Relaxed crystal structures

HgIBr (Cmc21), relaxed in PBE:
{"group": "Cmc2_1", "cell": {"a": 5.268, "b": 7.37, "c": 14.038}, "sites": [["Hg", "4a", 0, 0.3532, 0], ["I", "4a", 0, 0.0863, 0.1249], ["Br", "4a", 0, 0.5966, -0.1213]]}

Cs2AgI3 (Cmc21), relaxed in PBE:
{"group": "Cmc2_1", "cell": {"a": 4.989, "b": 18.952, "c": 13.404}, "sites": [["Cs", "4a", 0, 0.2519, 0.719], ["Cs", "4a", 0, 0.9708, 0.9462], ["Ag", "4a", 0, 0.1735, -0.0041], ["I", "4a", 0, 0.6334, 0.8905], ["I", "4a", 0, 0.3229, 0.0137], ["I", "4a", 0, 0.095, 0.1761]]}

Cs3AgI4 (P-421c), relaxed in PBE:
{"group": "P-42_1c", "cell": {"a": 9.253, "c": 9.455}, "sites": [["Cs", "4d", 0, 0.5, 0.4252], ["Cs", "2a", 0, 0, 0], ["Ag", "2b", 0, 0, 0.5], ["I", "8e", 0.2926, 0.3426, 0.1731]]}

Li3AgI4 (Pmn21), relaxed in PBE:
{"group": "Pmn2_1", "cell": {"a": 9.191, "b": 7.94, "c": 7.485}, "sites": [["Li", "4b", 0.2499, 0.3335, 0], ["Li", "2a", 0.5, 0.8329, 0.0001], ["Ag", "2a", 0, 0.8338, 0.0021], ["I", "4b", 0.2447, 0.3362, 0.373], ["I", "2a", 0.5, 0.8253, 0.3731], ["I", "2a", 0, 0.8338, 0.3857]]}

Li4AgI5 (I-4), relaxed in PBE:
{"group": "I-4", "cell": {"a": 10.238, "c": 6.474}, "sites": [["Ag", "2a", 0, 0, 0], ["Li", "8g", 0.1987, 0.4004, -0.0016], ["I", "8g", 0.1025, 0.2049, 0.2567], ["I", "2d", 0, 0.5, 0.75]]}

AgAlI4 (I-4), relaxed in PBE:
{"group": "I-4", "cell": {"a": 6.778, "c": 11.724}, "sites": [["Al", "2a", 0, 0, 0], ["Ag", "2c", 0, 0.5, 0.25], ["I", "8g", 0.2277, 0.2183, 0.1225]]}

Li4AgI5 (Cc), relaxed in PBE:
{"group": "Cc", "cell": {"a": 15.63, "b": 7.941, "c": 11.826, "beta": 112.12}, "sites": [["Ag", "4a", 0, 0.8331, 0], ["Li", "4a", 0.2007, 0.8349, 0.3998], ["Li", "4a", 0.3996, 0.8337, 0.8007], ["Li", "4a", 0.6017, 0.8329, 0.2004], ["Li", "4a", 0.8006, 0.8321, 0.5986], ["I", "4a", 0.8466, 0.8334, 0.0773], ["I", "4a", 0.0509, 0.8259, 0.4741], ["I", "4a", 0.2498, 0.8341, 0.8752], ["I", "4a", 0.4494, 0.8372, 0.2697], ["I", "4a", 0.654, 0.8361, 0.6791]]}

LiI (F-43m), relaxed in PBE:
{"group": "F-43m", "cell": {"a": 6.44}, "sites": [["Li", "4a", 0, 0, 0], ["I", "4c", 0.25, 0.25, 0.25]]}
